Relaxed structures: Fm-3m PbSe(110) on Fd-3m Lu2Sn2O7(110)

3 cells of PbSe(110) on 1 of Lu2Sn2O7(110), with [1-1-2] along [1-10]; the film is strained by −3.8% and −3.8% in the plane and +3.6% along its normal. The learned potential PET-MAD placed the film on the substrate, for up to three pairs of terminations. DFT then relaxed up to 6 Å on each side of the interface, with the rest of the substrate held and the rest of the film rigid, and the same atoms of each slab alone.

The interface (20 Lu, 70 O, 33 Pb, 33 Se and 20 Sn atoms), relaxed in r2SCAN+rVV10:
176
Lattice="7.2409 0 0 0 10.2401 0 0 0 56" pbc="T T F"
O 1.722 7.585 6.51
O 5.515 7.587 6.513
Sn 7.239 8.691 6.706
Lu 3.616 8.933 6.819
O 1.474 10.149 6.846
O 5.764 10.148 6.847
O 3.619 0.837 7.857
O 7.24 2.201 8.301
Sn 1.728 1.209 8.373
Sn 5.511 1.209 8.373
O 3.618 5.101 8.361
Lu 1.815 6.453 8.518
Lu 5.422 6.455 8.515
O 7.238 5.31 8.572
O 3.619 7.937 8.608
O 0 8.06 8.579
O 2.063 2.606 9.823
O 5.174 2.607 9.821
O 1.659 0.01 10.003
O 5.583 0.01 10.002
Sn 3.62 3.919 10.05
Lu -0.001 3.9 10.128
Sn 0 9.012 10.321
Lu 3.622 8.85 10.514
O 2.054 5.109 10.561
O 5.184 5.111 10.562
O 1.563 7.726 10.631
O 5.678 7.727 10.632
O -0.001 2.585 12.05
O 3.62 2.962 12.007
Lu 1.83 1.363 12.073
Lu 5.411 1.359 12.076
O 7.239 5.459 12.131
Sn 1.794 6.372 12.118
Sn 5.445 6.373 12.119
O 3.619 7.306 12.149
O 0 9.955 12.094
O 3.619 0.043 12.153
O 2.05 5.12 13.678
O 5.191 5.12 13.678
O 1.571 7.68 13.678
O 5.67 7.68 13.678
Lu 0 3.84 13.917
Sn 3.62 3.84 13.917
Sn 0 8.96 13.917
Lu 3.62 8.96 13.917
O 1.571 0 14.156
O 5.67 0 14.156
O 2.05 2.56 14.156
O 5.191 2.56 14.156
O 3.62 0.338 15.727
Sn 1.81 1.28 15.727
Sn 5.431 1.28 15.727
O 0 2.221 15.727
O 3.62 4.782 15.727
O 0 5.12 15.727
Lu 1.81 6.4 15.727
Lu 5.431 6.4 15.727
O 3.62 7.68 15.727
O 0 8.019 15.727
O 1.571 0 17.298
O 5.67 0 17.298
O 2.05 2.56 17.298
O 5.191 2.56 17.298
Lu 0 3.84 17.538
Sn 3.62 3.84 17.538
Sn 0 8.96 17.538
Lu 3.62 8.96 17.538
O 2.05 5.12 17.777
O 5.191 5.12 17.777
O 1.571 7.68 17.777
O 5.67 7.68 17.777
O 3.629 0.058 19.255
Lu 5.424 1.344 19.322
Lu 1.831 1.355 19.348
O -0.001 5.444 19.311
Sn 1.791 6.374 19.32
Sn 5.449 6.376 19.328
O 3.621 7.327 19.292
O 0.001 2.575 19.369
O 3.622 2.923 19.439
O 7.22 9.952 19.359
O 1.55 7.722 20.808
O 5.686 7.722 20.828
O 2.051 5.105 20.865
O 5.183 5.1 20.862
Lu 3.622 8.862 20.877
Sn 0.002 9.005 21.144
Lu 7.231 3.917 21.28
O 1.673 0.019 21.366
O 5.582 0.007 21.434
Sn 3.619 3.907 21.368
O 2.031 2.625 21.599
O 5.213 2.637 21.619
O 3.596 7.918 22.708
O 7.234 5.334 22.806
Lu 1.829 6.46 22.813
Lu 5.398 6.467 22.878
O 0.03 8.044 22.914
Sn 1.723 1.192 23.011
Sn 5.515 1.227 23.04
O 3.612 5.116 23.038
O 0.011 2.201 23.183
O 3.618 0.816 23.491
O 1.486 9.994 24.396
Lu 3.606 8.965 24.456
O 5.751 10.186 24.587
O 1.93 7.435 24.84
O 5.358 7.605 24.765
Sn 7.189 8.67 24.811
Pb 2.407 6.469 26.926
Se 2.548 1.43 27.136
Pb 0.026 3.121 27.147
Se 4.938 4.825 27.091
Se 0.149 8.332 27.378
Pb 4.897 10.01 27.4
Pb 3.686 3.195 29.129
Se 1.193 4.73 29.242
Pb 6.003 6.413 29.243
Se 3.646 8.182 29.247
Se 6.142 1.459 29.257
Pb 1.415 10.117 29.322
Pb 0.089 3.148 31.642
Se 4.907 4.831 31.624
Pb 2.458 6.534 31.597
Se 0.087 8.24 31.613
Pb 4.909 9.907 31.646
Se 2.535 1.441 31.665
Se 6.121 1.402 33.798
Pb 3.708 3.109 33.798
Se 1.294 4.815 33.798
Pb 6.121 6.522 33.798
Se 3.708 8.229 33.798
Pb 1.294 9.935 33.798
Se 2.501 1.402 36.049
Pb 0.087 3.109 36.049
Se 4.914 4.815 36.049
Pb 2.501 6.522 36.049
Se 0.087 8.229 36.049
Pb 4.914 9.935 36.049
Se 6.121 1.402 38.3
Pb 3.708 3.109 38.3
Se 1.294 4.815 38.3
Pb 6.121 6.522 38.3
Se 3.708 8.229 38.3
Pb 1.294 9.935 38.3
Se 2.501 1.402 40.551
Pb 0.087 3.109 40.551
Se 4.914 4.815 40.551
Pb 2.501 6.522 40.551
Se 0.087 8.229 40.551
Pb 4.914 9.935 40.551
Se 6.121 1.402 42.802
Pb 3.708 3.109 42.802
Se 1.294 4.815 42.802
Pb 6.121 6.522 42.802
Se 3.708 8.229 42.802
Pb 1.294 9.935 42.802
Se 2.504 1.399 44.944
Pb 0.091 3.109 44.95
Se 4.917 4.813 44.944
Pb 2.504 6.523 44.95
Se 0.09 8.226 44.944
Pb 4.918 9.936 44.95
Se 6.126 1.4 47.424
Pb 3.712 3.108 47.435
Se 1.299 4.813 47.424
Pb 6.125 6.521 47.435
Se 3.712 8.226 47.424
Pb 1.298 9.935 47.435
Se 2.508 1.399 49.439
Pb 0.086 3.114 49.416
Se 4.921 4.812 49.439
Pb 2.499 6.528 49.416
Se 0.094 8.226 49.439
Pb 4.913 9.941 49.416

The strained slab of Fm-3m PbSe(110) alone (33 Pb and 33 Se atoms), relaxed in r2SCAN+rVV10:
66
Lattice="7.2409 0 0 0 10.2401 0 0 0 35.84" pbc="T T F"
Se 2.506 1.38 6.783
Pb 0.048 3.128 6.805
Se 4.918 4.791 6.784
Pb 2.453 6.532 6.806
Se 0.087 8.209 6.78
Pb 4.87 9.948 6.808
Se 6.114 1.389 8.797
Pb 3.696 3.1 8.788
Se 1.288 4.805 8.799
Pb 6.112 6.512 8.787
Se 3.699 8.214 8.796
Pb 1.283 9.926 8.786
Se 2.49 1.389 11.273
Pb 0.077 3.101 11.268
Se 4.904 4.803 11.273
Pb 2.489 6.514 11.268
Se 0.074 8.219 11.273
Pb 4.901 9.931 11.266
Se 6.106 1.394 13.419
Pb 3.692 3.101 13.419
Se 1.279 4.808 13.419
Pb 6.106 6.514 13.419
Se 3.692 8.221 13.419
Pb 1.279 9.928 13.419
Se 2.485 1.394 15.67
Pb 0.072 3.101 15.67
Se 4.899 4.808 15.67
Pb 2.485 6.514 15.67
Se 0.072 8.221 15.67
Pb 4.899 9.928 15.67
Se 6.106 1.394 17.921
Pb 3.692 3.101 17.921
Se 1.279 4.808 17.921
Pb 6.106 6.514 17.921
Se 3.692 8.221 17.921
Pb 1.279 9.928 17.921
Se 2.485 1.394 20.172
Pb 0.072 3.101 20.172
Se 4.899 4.808 20.172
Pb 2.485 6.514 20.172
Se 0.072 8.221 20.172
Pb 4.899 9.928 20.172
Se 6.106 1.394 22.423
Pb 3.692 3.101 22.423
Se 1.279 4.808 22.423
Pb 6.106 6.514 22.423
Se 3.692 8.221 22.423
Pb 1.279 9.928 22.423
Se 2.488 1.392 24.565
Pb 0.075 3.102 24.571
Se 4.902 4.805 24.565
Pb 2.489 6.515 24.571
Se 0.075 8.219 24.565
Pb 4.902 9.928 24.571
Se 6.111 1.392 27.045
Se 1.284 4.805 27.045
Se 3.697 8.219 27.045
Pb 3.696 3.1 27.056
Pb 6.11 6.514 27.056
Pb 1.283 9.927 27.056
Pb 0.07 3.107 29.037
Pb 2.484 6.52 29.037
Pb 4.897 9.934 29.037
Se 2.492 1.391 29.06
Se 4.906 4.804 29.06
Se 0.079 8.218 29.06
